Relaxed crystal structures

K2Fe2O3 (P21/c), relaxed in r2SCAN+U:
{"group": "P2_1/c", "cell": {"a": 5.948, "b": 6.18, "c": 6.421, "beta": 114.75}, "sites": [["K", "4e", 0.3097, 0.6385, 0.0732], ["Fe", "4e", 0.1779, 0.1282, 0.9148], ["O", "4e", 0.0943, 0.127, 0.2046], ["O", "2b", 0.5, 0, 0]]}

Fe6GeO8 (R-3), relaxed in r2SCAN+U:
{"group": "R-3", "cell": {"a": 6.167, "c": 14.689}, "sites": [["Fe", "9d", 0.5, 0, 0.5], ["Fe", "9e", 0.5, 0, 0], ["Ge", "3a", 0, 0, 0], ["O", "6c", 0, 0, 0.26], ["O", "18f", 0.0444, 0.5097, 0.7427]]}

Fe3In2O6 (P-1), relaxed in r2SCAN+U:
{"group": "P-1", "cell": {"a": 5.39, "b": 5.456, "c": 5.479, "alpha": 70.6, "beta": 61.35, "gamma": 78.63}, "sites": [["Fe", "1a", 0, 0, 0], ["Fe", "2i", 0.3152, 0.0161, 0.3401], ["In", "2i", 0.3393, 0.5001, 0.8257], ["O", "2i", 0.0158, 0.2306, 0.2143], ["O", "2i", 0.362, 0.7566, 0.0416], ["O", "2i", 0.383, 0.2396, 0.5823]]}

ZnFeO2 (Pna21), relaxed in r2SCANh:
{"group": "Pna2_1", "cell": {"a": 5.789, "b": 6.45, "c": 5.138}, "sites": [["Fe", "4a", 0.0957, 0.1073, 0], ["Zn", "4a", 0.0764, 0.6248, 0.0155], ["O", "4a", 0.0998, 0.1294, 0.4034], ["O", "4a", 0.0804, 0.6292, 0.4028]]}

Rb2Fe2O3 (Cm), relaxed in r2SCAN+U:
{"group": "Cm", "cell": {"a": 9.136, "b": 6.097, "c": 6.4, "beta": 123.01}, "sites": [["Rb", "2a", 0.725, 0, 0.582], ["Rb", "2a", 0.4874, 0, 0.9034], ["Fe", "2a", 0.258, 0, 0.2615], ["Fe", "2a", 0.9489, 0, 0.2903], ["O", "2a", 0.0144, 0, 0.0586], ["O", "4b", 0.3979, 0.2469, 0.4015]]}
